Relaxed point defects in ZrNb2B6 (P6/mmm)

Each is one defect in a periodic cell, named by the atoms that it adds and removes. Nearby atoms may have rearranged, and its site needn't be the most stable one. Unless it was free, the lattice is the bulk crystal's, which may come from another functional.

One interstitial H atom (B12HNb4Zr2), relaxed in r2SCAN with the lattice free:
19
Lattice="-2.7102 -4.6932 0.0003 -5.4195 -0.0005 -0.0003 -0.0004 0.0006 -6.8752" pbc="T T T"
H -4.534 -1.612 -6.542
B -1.842 -3.122 -5.163
B -1.862 -0.005 -5.163
B -6.343 -4.679 -5.143
B -3.652 -3.138 -5.138
B -4.552 -1.581 -5.131
B -0.973 -1.579 -5.143
Zr -0.043 -0.003 -3.463
Nb -5.46 -3.138 -3.445
Nb -2.749 -1.573 -3.445
B -4.552 -1.581 -1.804
B -3.662 -3.121 -1.744
B -1.842 -3.126 -1.748
B -0.944 -1.581 -1.745
B -3.645 -0.013 -1.746
B -1.858 -0.007 -1.748
Zr -2.768 -4.67 -0.018
Nb -5.485 -3.176 -0.047
Nb -2.704 -1.57 -0.047
